Relaxed crystal structures

Mg3Cd3In (R3), relaxed in r2SCAN:
{"group": "R3", "cell": {"a": 8.281, "c": 7.74}, "sites": [["In", "3a", 0, 0, 0], ["Mg", "9b", 0.1427, 0.4228, -0.0091], ["Cd", "9b", 0.4329, 0.2903, -0.0177]]}

Ag3Au3In (R3), relaxed in r2SCAN:
{"group": "R3", "cell": {"a": 7.788, "c": 7.189}, "sites": [["In", "3a", 0, 0, 0], ["Ag", "9b", 0.1428, 0.434, 0.0145], ["Au", "9b", 0.4229, 0.2819, 0.0114]]}

Cu3Zn3In (I4mm), relaxed in r2SCAN:
{"group": "I4mm", "cell": {"a": 3.035, "c": 21.345}, "sites": [["In", "2a", 0, 0, 0], ["Cu", "2a", 0, 0, 0.5843], ["Zn", "2a", 0, 0, 0.1475], ["Cu", "2a", 0, 0, 0.7111], ["Zn", "2a", 0, 0, 0.276], ["Cu", "2a", 0, 0, 0.8399], ["Zn", "2a", 0, 0, 0.4034]]}

Ag3Zn3In (I4mm), relaxed in r2SCAN:
{"group": "I4mm", "cell": {"a": 3.273, "c": 21.899}, "sites": [["In", "2a", 0, 0, 0], ["Ag", "2a", 0, 0, 0.585], ["Zn", "2a", 0, 0, 0.1526], ["Ag", "2a", 0, 0, 0.7185], ["Zn", "2a", 0, 0, 0.2858], ["Ag", "2a", 0, 0, 0.8532], ["Zn", "2a", 0, 0, 0.4175]]}

Ag3Au3In (Imm2), relaxed in r2SCAN:
{"group": "Imm2", "cell": {"a": 2.954, "b": 4.026, "c": 21.269}, "sites": [["In", "2a", 0, 0, 0], ["Au", "2a", 0, 0, 0.5754], ["Ag", "2a", 0, 0, 0.1469], ["Au", "2a", 0, 0, 0.7162], ["Ag", "2a", 0, 0, 0.2851], ["Ag", "2a", 0, 0, 0.8532], ["Au", "2a", 0, 0, 0.424]]}

Ag3Au3In (Cm), relaxed in r2SCAN:
{"group": "Cm", "cell": {"a": 9.13, "b": 4.21, "c": 6.621, "beta": 99}, "sites": [["In", "2a", 0, 0, 0], ["Au", "2a", 0.713, 0, 0.1413], ["Ag", "2a", 0.4252, 0, 0.2909], ["Au", "2a", 0.1396, 0, 0.4259], ["Ag", "2a", 0.8541, 0, 0.5684], ["Ag", "2a", 0.5705, 0, 0.7053], ["Au", "2a", 0.2866, 0, 0.8515]]}

Ag3Au3In (Imm2), relaxed in r2SCAN:
{"group": "Imm2", "cell": {"a": 2.985, "b": 4.126, "c": 20.522}, "sites": [["In", "2a", 0, 0, 0], ["Au", "2a", 0, 0, 0.5729], ["Ag", "2a", 0, 0, 0.1461], ["Au", "2a", 0, 0, 0.7152], ["Ag", "2a", 0, 0, 0.2853], ["Au", "2a", 0, 0, 0.8554], ["Ag", "2a", 0, 0, 0.4248]]}

Hg3Cd3In (I4mm), relaxed in r2SCAN:
{"group": "I4mm", "cell": {"a": 4.058, "c": 20.146}, "sites": [["In", "2a", 0, 0, 0], ["Hg", "2a", 0, 0, 0.5714], ["Cd", "2a", 0, 0, 0.1433], ["Hg", "2a", 0, 0, 0.7158], ["Cd", "2a", 0, 0, 0.2828], ["Cd", "2a", 0, 0, 0.8568], ["Hg", "2a", 0, 0, 0.424]]}

InGa3Al3 (I4mm), relaxed in r2SCAN:
{"group": "I4mm", "cell": {"a": 2.929, "c": 29.961}, "sites": [["In", "2a", 0, 0, 0], ["Ga", "2a", 0, 0, 0.5873], ["Ga", "2a", 0, 0, 0.1572], ["Al", "2a", 0, 0, 0.722], ["Al", "2a", 0, 0, 0.2858], ["Al", "2a", 0, 0, 0.8494], ["Ga", "2a", 0, 0, 0.4143]]}

Ag3Au3In (Cm), relaxed in r2SCAN:
{"group": "Cm", "cell": {"a": 9.705, "b": 3.068, "c": 8.507, "beta": 93.56}, "sites": [["In", "2a", 0, 0, 0], ["Au", "2a", 0.2876, 0, 0.1402], ["Au", "2a", 0.5758, 0, 0.2885], ["Ag", "2a", 0.8609, 0, 0.4281], ["Ag", "2a", 0.1457, 0, 0.5669], ["Au", "2a", 0.4301, 0, 0.7098], ["Ag", "2a", 0.7141, 0, 0.8476]]}

Ag3Au3In (Ama2), relaxed in r2SCAN:
{"group": "Ama2", "cell": {"a": 4.785, "b": 5.165, "c": 20.469}, "sites": [["In", "4b", 0.25, 0.3044, 0], ["Au", "4b", 0.25, 0.3189, 0.5739], ["Ag", "4b", 0.25, 0.3304, 0.1463], ["Au", "4b", 0.25, 0.3334, 0.7151], ["Ag", "4b", 0.25, 0.3328, 0.2856], ["Ag", "4b", 0.25, 0.3293, 0.8542], ["Au", "4b", 0.25, 0.32, 0.4261]]}

Ag3Cd3In (I4mm), relaxed in r2SCAN:
{"group": "I4mm", "cell": {"a": 3.502, "c": 22.404}, "sites": [["In", "2a", 0, 0, 0], ["Ag", "2a", 0, 0, 0.5731], ["Cd", "2a", 0, 0, 0.1422], ["Ag", "2a", 0, 0, 0.7107], ["Cd", "2a", 0, 0, 0.2804], ["Ag", "2a", 0, 0, 0.8491], ["Cd", "2a", 0, 0, 0.4175]]}

Ag3Cd3In (Ama2), relaxed in PBEsol:
{"group": "Ama2", "cell": {"a": 4.873, "b": 5.08, "c": 21.369}, "sites": [["Ag", "4b", 0.25, 0.1739, 0], ["Ag", "4b", 0.25, 0.1746, 0.1385], ["Ag", "4b", 0.25, 0.1745, 0.2775], ["Cd", "4b", 0.25, 0.1804, 0.5696], ["Cd", "4b", 0.25, 0.1825, 0.8458], ["Cd", "4b", 0.25, 0.1824, 0.7079], ["In", "4b", 0.25, 0.1898, 0.4268]]}
